Relaxed structures: Pbam Ru5Si3(010) on Pnnm CuSe2(001)

3 cells of Ru5Si3(010) on 2 of CuSe2(001), with [100] along [100]; the film is strained by +2.8% and −4.3% in the plane and +1.1% along its normal. The learned potential PET-MAD placed the film on the substrate, for up to three pairs of terminations. DFT then relaxed up to 6 Å on each side of the interface, with the rest of the substrate held and the rest of the film rigid, and the same atoms of each slab alone.

The interface (14 Cu, 45 Ru, 28 Se and 27 Si atoms), relaxed in r2SCAN+rVV10:
114
Lattice="5.006 0 0 0 12.3906 0 0 0 40.32" pbc="T T F"
Se 0.847 2.285 6.872
Se 4.154 3.902 6.873
Se 0.847 8.481 6.872
Se 4.154 10.097 6.873
Cu 5.003 6.189 7.352
Cu 5.003 12.384 7.352
Cu 2.502 3.098 8.649
Cu 2.502 9.293 8.649
Se 3.379 0.775 8.862
Se 1.623 5.413 8.863
Se 3.379 6.971 8.862
Se 1.623 11.608 8.863
Cu 5.004 -0.001 10.647
Se 0.928 2.388 10.638
Se 4.078 3.802 10.637
Cu 5.004 6.194 10.647
Se 0.928 8.583 10.638
Se 4.078 9.998 10.637
Se 3.434 0.707 12.508
Cu 2.503 3.098 12.508
Se 1.572 5.489 12.508
Se 3.434 6.902 12.508
Cu 2.503 9.293 12.508
Se 1.572 11.684 12.508
Se 4.159 3.845 14.32
Se 0.864 8.54 14.292
Cu 4.981 0.043 14.361
Se 0.982 2.392 14.372
Se 4.011 9.974 14.442
Cu 0.103 6.155 14.468
Cu 2.659 3.131 16.09
Se 1.546 11.688 16.121
Se 3.471 0.755 16.241
Se 3.47 6.936 16.23
Cu 2.37 9.144 16.151
Se 1.699 5.385 16.323
Se 0.804 8.664 17.993
Cu 4.98 12.146 17.988
Cu 4.833 6.55 18.186
Se 4.551 4.186 18.32
Se 2.948 10.589 18.756
Se 1.866 1.67 18.919
Ru 0.995 7.831 20.24
Si 4.063 12.064 20.178
Ru 1.024 3.503 20.312
Si 3.368 3.969 20.284
Si 3.48 7.514 20.285
Ru 1.464 11.967 20.252
Ru 3.093 1.685 21.035
Ru 3.094 9.801 21.067
Si 0.195 5.768 21.381
Ru 2.583 5.746 21.573
Si 0.67 9.853 21.577
Si 0.643 1.603 21.675
Ru 4.602 11.912 22.394
Ru 4.401 3.731 22.487
Ru 4.42 7.796 22.511
Ru 1.96 3.48 22.899
Ru 1.959 8.027 22.857
Ru 2.1 11.931 22.871
Si 3.025 1.556 23.843
Si 3.046 9.93 23.821
Ru 0.59 5.742 23.897
Si 3.115 5.746 23.88
Ru 0.386 1.579 24.07
Ru 0.402 9.903 24.067
Si 1.276 3.672 25.146
Ru 3.784 3.73 25.135
Si 1.285 7.81 25.132
Ru 3.787 7.758 25.134
Si 1.275 11.937 25.13
Ru 3.761 11.941 25.162
Ru 2.087 1.611 26.223
Ru 2.087 5.742 26.223
Ru 2.087 9.872 26.223
Si 4.482 1.618 26.433
Si 4.482 5.748 26.433
Si 4.482 9.879 26.433
Ru 0.489 3.678 27.356
Ru 0.489 7.808 27.356
Ru 0.489 11.938 27.356
Ru 2.992 3.677 27.828
Ru 2.992 7.807 27.828
Ru 2.992 11.937 27.828
Si 1.981 1.615 28.754
Si 1.981 5.745 28.754
Si 1.981 9.875 28.754
Ru 4.596 1.611 28.917
Ru 4.596 5.741 28.917
Ru 4.596 9.871 28.917
Ru 1.253 3.678 30.123
Si 3.78 3.678 30.056
Ru 1.253 7.808 30.123
Si 3.78 7.808 30.056
Ru 1.253 11.938 30.123
Si 3.78 11.938 30.056
Ru 2.925 1.612 31.11
Ru 2.925 5.742 31.11
Ru 2.925 9.873 31.11
Si 0.443 1.614 31.202
Si 0.443 5.744 31.202
Si 0.443 9.874 31.202
Ru 4.458 3.679 32.354
Ru 4.458 7.809 32.354
Ru 4.458 11.939 32.354
Ru 2.053 3.675 32.785
Ru 2.053 7.806 32.785
Ru 2.053 11.936 32.785
Ru 1.008 1.613 33.454
Si 3.57 1.612 33.467
Ru 1.008 5.743 33.454
Si 3.57 5.743 33.467
Ru 1.008 9.873 33.454
Si 3.57 9.873 33.467

The strained slab of Pbam Ru5Si3(010) alone (45 Ru and 27 Si atoms), relaxed in r2SCAN+rVV10:
72
Lattice="5.006 0 0 0 12.3906 0 0 0 26.88" pbc="T T F"
Si 3.687 7.811 6.83
Si 3.692 3.759 6.883
Ru 1.174 7.817 6.887
Si 3.694 11.876 6.882
Ru 1.155 3.573 6.962
Ru 1.158 12.058 6.961
Ru 2.923 5.778 7.796
Ru 2.935 9.853 7.789
Ru 3.587 1.621 8.005
Si 0.562 5.779 8.041
Si 0.576 9.852 8.051
Si 1.084 1.62 8.26
Ru 4.56 3.902 9.115
Ru 4.536 7.814 9.058
Ru 4.563 11.73 9.114
Ru 2.09 3.629 9.465
Ru 2.045 7.82 9.509
Ru 2.092 12 9.464
Si 3.14 5.777 10.322
Si 3.14 9.858 10.321
Ru 0.383 1.62 10.521
Si 2.998 1.621 10.477
Ru 0.542 5.781 10.629
Ru 0.539 9.85 10.633
Si 1.296 3.653 11.7
Ru 3.805 3.7 11.743
Ru 3.822 7.816 11.725
Ru 3.805 11.934 11.743
Si 1.296 11.976 11.699
Si 1.339 7.814 11.761
Ru 2.123 1.618 12.805
Ru 2.123 5.748 12.805
Ru 2.123 9.879 12.805
Si 4.518 1.625 13.014
Si 4.518 5.755 13.014
Si 4.518 9.885 13.014
Ru 0.525 3.685 13.937
Ru 0.525 7.815 13.937
Ru 0.525 11.945 13.937
Ru 3.028 3.684 14.41
Ru 3.028 7.814 14.41
Ru 3.028 11.944 14.41
Si 2.017 1.621 15.335
Si 2.017 5.752 15.335
Si 2.017 9.882 15.335
Ru 4.632 1.618 15.499
Ru 4.632 5.748 15.499
Ru 4.632 9.878 15.499
Si 3.816 3.684 16.637
Si 3.816 7.815 16.637
Si 3.816 11.945 16.637
Ru 1.289 3.685 16.704
Ru 1.289 7.815 16.704
Ru 1.289 11.945 16.704
Ru 2.961 1.619 17.692
Ru 2.961 5.749 17.692
Ru 2.961 9.88 17.692
Si 0.479 1.62 17.783
Si 0.479 5.751 17.783
Si 0.479 9.881 17.783
Ru 4.494 3.685 18.935
Ru 4.494 7.816 18.935
Ru 4.494 11.946 18.935
Ru 2.088 3.682 19.366
Ru 2.088 7.812 19.366
Ru 2.088 11.943 19.366
Ru 1.044 1.62 20.035
Si 3.606 1.619 20.048
Ru 1.044 5.75 20.035
Si 3.606 5.749 20.048
Ru 1.044 9.88 20.035
Si 3.606 9.88 20.048

The interface (14 Cu, 45 Ru, 28 Se and 27 Si atoms), relaxed in r2SCAN+rVV10:
114
Lattice="5.006 0 0 0 12.3906 0 0 0 40.32" pbc="T T F"
Se 0.847 2.285 6.915
Se 4.154 3.902 6.916
Se 0.847 8.481 6.915
Se 4.154 10.097 6.916
Cu 5.003 6.189 7.395
Cu 5.003 12.384 7.395
Cu 2.502 3.098 8.693
Cu 2.502 9.293 8.693
Se 3.379 0.775 8.906
Se 1.623 5.413 8.906
Se 3.379 6.971 8.906
Se 1.623 11.608 8.906
Cu 5.004 -0.001 10.691
Se 0.928 2.388 10.682
Se 4.078 3.802 10.68
Cu 5.004 6.194 10.691
Se 0.928 8.583 10.682
Se 4.078 9.998 10.68
Se 3.434 0.707 12.552
Cu 2.503 3.098 12.552
Se 1.572 5.489 12.552
Se 3.434 6.902 12.552
Cu 2.503 9.293 12.552
Se 1.572 11.684 12.552
Se 0.883 2.341 14.333
Cu 0.058 6.172 14.429
Se 4.146 10.031 14.358
Se 4.049 3.801 14.454
Se 0.985 8.589 14.455
Cu 0.05 12.363 14.468
Cu 2.432 2.965 16.127
Se 3.435 7.021 16.105
Cu 2.667 9.377 16.224
Se 3.512 0.69 16.308
Se 1.594 5.463 16.337
Se 1.651 11.612 16.336
Cu 0.01 6.522 17.967
Se 1.123 2.221 18.092
Cu 0.014 12.354 18.203
Se 4.131 10.027 18.293
Se 1.701 8.167 18.685
Se 3.433 4.825 18.76
Ru 2.73 2.722 19.883
Ru 2.782 11.254 19.912
Ru 3.216 6.901 20.139
Si 0.411 2.672 20.331
Si 0.601 6.739 20.306
Si 0.515 11.263 20.297
Ru 4.191 9.257 20.766
Ru 4.179 0.752 20.977
Ru 4.274 4.616 21.021
Ru 1.68 8.957 21.203
Ru 1.723 4.875 21.427
Ru 1.691 0.763 21.525
Si 2.732 2.8 22.411
Si 2.717 11.045 22.361
Si 2.579 6.945 22.48
Ru 5.001 6.95 22.512
Ru 0.132 11.034 22.641
Ru 0.124 2.774 22.735
Ru 3.497 0.705 23.647
Si 0.935 8.946 23.611
Ru 3.405 9.015 23.569
Si 0.935 4.912 23.66
Ru 3.44 4.871 23.654
Si 1.017 0.689 23.75
Ru 1.781 2.802 24.805
Ru 1.714 6.933 24.76
Ru 1.769 11.023 24.794
Si 4.108 6.929 25.038
Si 4.146 11.046 25.034
Si 4.146 2.792 25.052
Ru 0.165 0.725 25.898
Ru 0.165 4.855 25.898
Ru 0.165 8.985 25.898
Ru 2.668 0.724 26.371
Ru 2.668 4.854 26.371
Ru 2.668 8.984 26.371
Si 1.657 2.792 27.296
Si 1.657 6.922 27.296
Si 1.657 11.052 27.296
Ru 4.267 2.788 27.506
Ru 4.267 6.918 27.506
Ru 4.267 11.049 27.506
Ru 0.927 0.724 28.588
Si 3.44 0.724 28.582
Ru 0.927 4.855 28.588
Si 3.44 4.854 28.582
Ru 0.927 8.985 28.588
Si 3.44 8.984 28.582
Ru 2.617 2.789 29.684
Ru 2.617 6.919 29.684
Ru 2.617 11.049 29.684
Si 0.24 2.79 29.995
Si 0.24 6.921 29.995
Si 0.24 11.051 29.995
Ru 4.18 0.726 30.817
Ru 4.18 4.856 30.817
Ru 4.18 8.986 30.817
Ru 1.661 0.724 31.227
Ru 1.661 4.854 31.227
Ru 1.661 8.984 31.227
Si 2.78 2.791 32.139
Si 2.78 6.922 32.139
Si 2.78 11.052 32.139
Ru 0.164 2.79 32.52
Ru 0.164 6.92 32.52
Ru 0.164 11.05 32.52
Ru 3.276 0.726 33.396
Ru 3.276 4.856 33.396
Ru 3.276 8.986 33.396
Si 0.793 0.726 33.452
Si 0.793 4.856 33.452
Si 0.793 8.987 33.452

The strained slab of Pbam Ru5Si3(010) alone (45 Ru and 27 Si atoms), relaxed in r2SCAN+rVV10:
72
Lattice="5.006 0 0 0 12.3906 0 0 0 26.88" pbc="T T F"
Si 0.7 2.781 6.815
Ru 3.185 2.78 6.814
Si 0.7 6.911 6.815
Ru 3.185 6.911 6.814
Si 0.7 11.041 6.815
Ru 3.185 11.041 6.814
Ru 4.293 0.715 7.623
Ru 4.293 4.846 7.623
Ru 4.293 8.976 7.623
Ru 1.7 0.716 7.941
Ru 1.699 4.846 7.941
Ru 1.7 8.976 7.941
Si 2.637 2.781 9.092
Si 2.637 6.911 9.092
Si 2.638 11.041 9.092
Ru 0.102 2.78 9.205
Ru 0.102 6.911 9.205
Ru 0.102 11.041 9.205
Si 1.004 0.715 10.237
Ru 3.484 0.715 10.188
Si 1.004 4.846 10.237
Ru 3.484 4.846 10.188
Si 1.004 8.976 10.237
Ru 3.484 8.976 10.189
Ru 1.781 2.781 11.369
Ru 1.781 6.911 11.369
Ru 1.781 11.041 11.369
Si 4.169 2.781 11.625
Si 4.169 6.911 11.625
Si 4.169 11.041 11.625
Ru 0.202 0.716 12.472
Ru 0.202 4.846 12.472
Ru 0.202 8.977 12.472
Ru 2.705 0.715 12.945
Ru 2.705 4.845 12.945
Ru 2.705 8.975 12.945
Si 1.694 2.783 13.87
Si 1.694 6.913 13.87
Si 1.694 11.043 13.87
Ru 4.304 2.779 14.08
Ru 4.304 6.91 14.08
Ru 4.304 11.04 14.08
Ru 0.964 0.716 15.162
Si 3.477 0.715 15.156
Ru 0.964 4.846 15.162
Si 3.477 4.845 15.156
Ru 0.964 8.976 15.162
Si 3.477 8.976 15.156
Ru 2.654 2.78 16.258
Ru 2.654 6.91 16.258
Ru 2.654 11.04 16.258
Si 0.277 2.782 16.569
Si 0.277 6.912 16.569
Si 0.277 11.042 16.569
Ru 4.217 0.717 17.39
Ru 4.217 4.847 17.39
Ru 4.217 8.977 17.39
Ru 1.698 0.715 17.801
Ru 1.698 4.845 17.801
Ru 1.698 8.975 17.801
Si 2.817 2.783 18.713
Si 2.817 6.913 18.713
Si 2.817 11.043 18.713
Ru 0.201 2.781 19.094
Ru 0.201 6.911 19.094
Ru 0.201 11.041 19.094
Si 0.83 0.718 20.026
Ru 3.312 0.717 19.97
Si 0.83 4.848 20.026
Ru 3.312 4.847 19.97
Si 0.83 8.978 20.026
Ru 3.312 8.977 19.97

The interface (14 Cu, 45 Ru, 28 Se and 27 Si atoms), relaxed in r2SCAN+rVV10:
114
Lattice="5.006 0 0 0 12.3906 0 0 0 40.32" pbc="T T F"
Se 0.847 2.285 6.802
Se 4.154 3.902 6.803
Se 0.847 8.481 6.802
Se 4.154 10.097 6.803
Cu 5.003 6.189 7.282
Cu 5.003 12.384 7.282
Cu 2.502 3.098 8.579
Cu 2.502 9.293 8.579
Se 3.379 0.775 8.793
Se 1.623 5.413 8.793
Se 3.379 6.971 8.793
Se 1.623 11.608 8.793
Cu 5.004 -0.001 10.577
Se 0.928 2.388 10.569
Se 4.078 3.802 10.567
Cu 5.004 6.194 10.577
Se 0.928 8.583 10.569
Se 4.078 9.998 10.567
Se 3.434 0.707 12.438
Cu 2.503 3.098 12.438
Se 1.572 5.489 12.438
Se 3.434 6.902 12.438
Cu 2.503 9.293 12.438
Se 1.572 11.684 12.438
Se 0.866 2.346 14.206
Cu 4.98 6.214 14.31
Se 0.979 8.56 14.296
Se 4.158 10.019 14.252
Se 4.017 3.782 14.357
Cu 0.086 12.347 14.377
Cu 2.655 9.29 16.007
Se 3.47 0.735 16.139
Cu 2.37 2.961 16.059
Se 1.539 5.46 16.096
Se 3.465 6.916 16.201
Se 1.713 11.563 16.207
Se 0.772 2.423 17.865
Cu 4.93 0.26 18.014
Cu 4.954 5.979 17.955
Se 4.591 10.305 18.179
Se 2.893 4.404 18.813
Se 1.842 7.864 18.875
Ru 1.07 1.591 20.106
Si 3.609 1.465 20.201
Si 3.995 5.948 20.161
Ru 1.121 9.813 20.203
Si 3.511 10.102 20.2
Ru 1.351 5.776 20.26
Ru 2.945 7.897 21.116
Ru 2.894 3.615 21.183
Si 0.345 3.661 21.197
Si 0.25 11.976 21.23
Si 0.314 7.871 21.311
Ru 2.756 11.986 21.399
Ru 4.523 1.638 22.444
Ru 4.577 5.765 22.412
Ru 4.483 9.935 22.437
Si 2.087 1.673 22.61
Si 2.182 5.77 22.629
Si 2.088 9.901 22.637
Ru 1.137 3.713 23.471
Ru 1.154 7.849 23.492
Ru 1.072 11.96 23.545
Ru 3.624 3.725 23.973
Ru 3.635 7.816 23.982
Ru 3.595 11.987 23.995
Si 4.578 1.656 24.968
Si 4.569 5.768 24.979
Si 4.588 9.913 24.956
Ru 1.981 1.649 25.111
Ru 1.975 5.777 25.111
Ru 1.996 9.903 25.117
Ru 0.314 3.715 26.204
Si 2.819 3.711 26.202
Ru 0.314 7.845 26.204
Si 2.819 7.841 26.202
Ru 0.314 11.975 26.204
Si 2.819 11.972 26.202
Ru 3.645 1.635 27.303
Ru 3.645 5.765 27.303
Ru 3.645 9.895 27.303
Si 1.034 1.642 27.512
Si 1.034 5.772 27.512
Si 1.034 9.902 27.512
Ru 2.047 3.702 28.436
Ru 2.047 7.832 28.436
Ru 2.047 11.962 28.436
Ru 4.558 3.704 28.901
Ru 4.558 7.834 28.901
Ru 4.558 11.964 28.901
Si 3.536 1.637 29.814
Si 3.536 5.767 29.814
Si 3.536 9.898 29.814
Ru 1.124 1.635 30.088
Ru 1.124 5.765 30.088
Ru 1.124 9.895 30.088
Si 0.367 3.699 31.1
Ru 2.85 3.702 31.083
Si 0.367 7.829 31.1
Ru 2.85 7.833 31.083
Si 0.367 11.959 31.1
Ru 2.85 11.963 31.083
Ru 4.416 1.635 32.346
Ru 4.416 5.766 32.346
Ru 4.416 9.896 32.346
Si 2.009 1.641 32.462
Si 2.009 5.772 32.462
Si 2.009 9.902 32.462
Ru 1.051 3.705 33.341
Ru 1.051 7.835 33.341
Ru 1.051 11.965 33.341
Ru 3.522 3.696 33.548
Ru 3.522 7.826 33.548
Ru 3.522 11.956 33.548

The strained slab of Pbam Ru5Si3(010) alone (45 Ru and 27 Si atoms), relaxed in r2SCAN+rVV10:
72
Lattice="5.006 0 0 0 12.3906 0 0 0 26.88" pbc="T T F"
Ru 1.197 1.634 6.847
Si 3.693 1.634 6.766
Ru 1.196 5.764 6.847
Si 3.692 5.764 6.766
Ru 1.197 9.894 6.847
Si 3.693 9.894 6.766
Si 0.323 3.699 7.776
Ru 2.868 3.699 7.839
Si 0.323 7.829 7.776
Ru 2.868 7.83 7.839
Si 0.323 11.959 7.776
Ru 2.868 11.96 7.839
Ru 4.505 1.634 9.031
Ru 4.505 5.764 9.031
Ru 4.505 9.894 9.031
Si 2.087 1.634 9.145
Si 2.087 5.764 9.145
Si 2.088 9.895 9.145
Ru 1.129 3.699 10.052
Ru 1.129 7.829 10.052
Ru 1.13 11.96 10.052
Ru 3.633 3.698 10.518
Ru 3.633 7.829 10.518
Ru 3.633 11.959 10.518
Si 4.602 1.634 11.54
Si 4.602 5.765 11.54
Si 4.602 9.895 11.54
Ru 2.007 1.634 11.654
Ru 2.007 5.765 11.654
Ru 2.007 9.895 11.654
Si 2.837 3.698 12.748
Si 2.837 7.828 12.748
Si 2.837 11.959 12.748
Ru 0.333 3.702 12.751
Ru 0.333 7.832 12.751
Ru 0.333 11.962 12.751
Ru 3.664 1.622 13.85
Ru 3.664 5.752 13.85
Ru 3.664 9.882 13.85
Si 1.053 1.629 14.059
Si 1.053 5.759 14.059
Si 1.053 9.889 14.059
Ru 2.066 3.689 14.982
Ru 2.066 7.819 14.982
Ru 2.066 11.949 14.982
Ru 4.576 3.691 15.447
Ru 4.576 7.821 15.447
Ru 4.576 11.951 15.447
Si 3.554 1.624 16.36
Si 3.554 5.754 16.36
Si 3.554 9.884 16.36
Ru 1.142 1.621 16.634
Ru 1.142 5.752 16.634
Ru 1.142 9.882 16.634
Si 0.385 3.686 17.647
Ru 2.868 3.689 17.63
Si 0.385 7.816 17.647
Ru 2.868 7.82 17.63
Si 0.385 11.946 17.647
Ru 2.868 11.95 17.63
Ru 4.434 1.623 18.893
Ru 4.434 5.753 18.893
Ru 4.434 9.883 18.893
Si 2.028 1.628 19.009
Si 2.028 5.759 19.009
Si 2.028 9.889 19.009
Ru 1.069 3.692 19.887
Ru 1.069 7.822 19.887
Ru 1.069 11.953 19.887
Ru 3.54 3.683 20.095
Ru 3.54 7.813 20.095
Ru 3.54 11.943 20.095
